Relaxed structures: R-3m Bi4Se3(0001) on Fm-3m Al(111)

3 cells of Bi4Se3(0001) on 7 of Al(111), with [10-10] along [2-31]; the film is strained by +0.5% and +0.5% in the plane and −0.7% along its normal. The learned potential PET-MAD placed the film on the substrate, for up to three pairs of terminations. DFT then relaxed up to 6 Å on each side of the interface, with the rest of the substrate held and the rest of the film rigid, and the same atoms of each slab alone.

The interface (42 Al, 12 Bi and 9 Se atoms), relaxed in r2SCAN+rVV10:
63
Lattice="-1.4063 7.3076 0 -5.6254 -4.8717 0 0 0 38.4" pbc="T T F"
Al -5.627 -1.633 6.598
Al -2.814 -1.633 6.598
Al -4.221 0.803 6.598
Al -1.408 0.803 6.598
Al -5.627 3.239 6.598
Al -2.814 3.239 6.598
Al -1.408 5.675 6.598
Al -5.624 -3.252 8.917
Al -4.217 -0.816 8.917
Al -1.405 -0.816 8.917
Al -5.624 1.62 8.917
Al -2.811 1.62 8.917
Al -4.217 4.056 8.917
Al -1.405 4.056 8.917
Al -4.219 -2.436 11.213
Al -5.625 0 11.213
Al -2.813 0 11.213
Al 0 0 11.213
Al -4.219 2.436 11.213
Al -1.406 2.436 11.213
Al -2.813 4.872 11.213
Al -5.625 -1.624 13.51
Al -2.813 -1.624 13.51
Al -4.219 0.812 13.51
Al -1.406 0.812 13.51
Al -5.625 3.248 13.51
Al -2.813 3.248 13.51
Al -1.406 5.684 13.51
Al -5.628 -3.234 15.833
Al -4.217 -0.798 15.84
Al -1.407 -0.798 15.84
Al -5.621 1.635 15.83
Al -2.81 1.63 15.842
Al -4.212 4.069 15.829
Al -1.404 4.069 15.854
Al -4.217 -2.393 18.162
Al -5.607 0.041 18.175
Al -2.808 0.028 18.24
Al -0.01 0.018 18.162
Al -4.201 2.458 18.163
Al -1.391 2.451 18.187
Al -2.828 4.904 18.174
Bi -5.696 3.267 20.985
Bi -1.47 4.08 20.996
Bi -2.878 0.017 21.187
Bi -4.798 -1.644 22.809
Bi -3.359 2.513 22.8
Bi -1.89 6.498 22.812
Se -5.224 0.83 25.259
Se -1.02 1.639 25.257
Se -3.829 4.9 25.259
Bi -2.886 0.021 26.779
Bi -5.699 3.269 26.779
Bi -1.48 4.081 26.779
Se -4.764 -1.605 28.589
Se -3.358 2.455 28.589
Se -1.952 6.515 28.589
Bi -5.233 0.83 30.475
Bi -1.014 1.642 30.475
Bi -3.827 4.89 30.475
Se -2.889 0.02 31.924
Se -5.702 3.268 31.924
Se -1.482 4.08 31.924

The strained slab of R-3m Bi4Se3(0001) alone (12 Bi and 9 Se atoms), relaxed in r2SCAN+rVV10:
21
Lattice="-1.4063 7.3076 0 -5.6254 -4.8717 0 0 0 24" pbc="T T F"
Bi -2.895 0.021 6.563
Bi -5.707 3.269 6.563
Bi -1.488 4.081 6.563
Bi -4.764 -1.604 8.277
Bi -3.358 2.455 8.278
Bi -1.952 6.515 8.277
Se -5.242 0.834 10.815
Se -1.023 1.646 10.815
Se -3.836 4.894 10.815
Bi -2.894 0.021 12.323
Bi -5.707 3.269 12.323
Bi -1.488 4.081 12.323
Se -4.772 -1.604 14.134
Se -3.366 2.455 14.134
Se -1.959 6.515 14.134
Bi -5.241 0.83 16.02
Bi -1.022 1.642 16.02
Bi -3.834 4.89 16.02
Se -2.896 0.02 17.469
Se -5.709 3.268 17.469
Se -1.49 4.08 17.469

The interface (42 Al, 12 Bi and 9 Se atoms), relaxed in r2SCAN+rVV10:
63
Lattice="-1.4063 7.3076 0 -5.6254 -4.8717 0 0 0 38.4" pbc="T T F"
Al -5.627 -1.633 6.595
Al -2.814 -1.633 6.595
Al -4.221 0.803 6.595
Al -1.408 0.803 6.595
Al -5.627 3.239 6.595
Al -2.814 3.239 6.595
Al -1.408 5.675 6.595
Al -5.624 -3.252 8.913
Al -4.217 -0.816 8.913
Al -1.405 -0.816 8.913
Al -5.624 1.62 8.913
Al -2.811 1.62 8.913
Al -4.217 4.056 8.913
Al -1.405 4.056 8.913
Al -4.219 -2.436 11.209
Al -5.625 0 11.209
Al -2.813 0 11.209
Al 0 0 11.209
Al -4.219 2.436 11.209
Al -1.406 2.436 11.209
Al -2.813 4.872 11.209
Al -5.625 -1.624 13.506
Al -2.813 -1.624 13.506
Al -4.219 0.812 13.506
Al -1.406 0.812 13.506
Al -5.625 3.248 13.506
Al -2.813 3.248 13.506
Al -1.406 5.684 13.506
Al -5.61 -3.244 15.843
Al -4.213 -0.813 15.837
Al -1.392 -0.787 15.83
Al -2.824 1.648 15.827
Al -5.621 1.656 15.845
Al -4.232 4.069 15.845
Al -1.401 4.077 15.789
Al -5.631 0.049 18.105
Al -2.804 0.044 18.105
Al -1.392 2.475 18.093
Al -2.807 4.906 18.095
Al -5.62 -4.834 18.323
Al -4.216 -2.392 18.295
Al -4.21 2.479 18.307
Se -4.681 -1.514 20.886
Se -3.373 2.594 20.903
Se -1.853 6.725 20.916
Bi -0.943 1.794 22.449
Bi -5.173 0.995 22.464
Bi -3.799 5.037 22.453
Se -2.837 0.165 24.238
Se -5.652 3.424 24.205
Se -1.439 4.232 24.262
Bi -4.712 -1.451 26.11
Bi -3.305 2.609 26.11
Bi -1.899 6.669 26.11
Se -5.182 0.984 27.599
Se -0.963 1.796 27.599
Se -3.775 5.044 27.599
Bi -2.84 0.17 30.161
Bi -5.653 3.417 30.161
Bi -1.434 4.229 30.161
Bi -4.715 -1.453 31.897
Bi -3.309 2.606 31.897
Bi -1.903 6.666 31.897

The strained slab of R-3m Bi4Se3(0001) alone (12 Bi and 9 Se atoms), relaxed in r2SCAN+rVV10:
21
Lattice="-1.4063 7.3076 0 -5.6254 -4.8717 0 0 0 24" pbc="T T F"
Se -4.716 -1.427 6.533
Se -3.309 2.632 6.533
Se -1.903 6.692 6.533
Bi -5.183 1.009 7.982
Bi -0.964 1.821 7.982
Bi -3.777 5.069 7.982
Se -2.84 0.196 9.868
Se -5.653 3.444 9.868
Se -1.434 4.256 9.868
Bi -4.716 -1.429 11.68
Bi -3.309 2.631 11.68
Bi -1.903 6.691 11.68
Se -5.186 1.006 13.169
Se -0.967 1.818 13.169
Se -3.78 5.066 13.169
Bi -2.844 0.192 15.731
Bi -5.657 3.439 15.731
Bi -1.438 4.251 15.731
Bi -4.72 -1.432 17.467
Bi -3.313 2.628 17.467
Bi -1.907 6.688 17.467
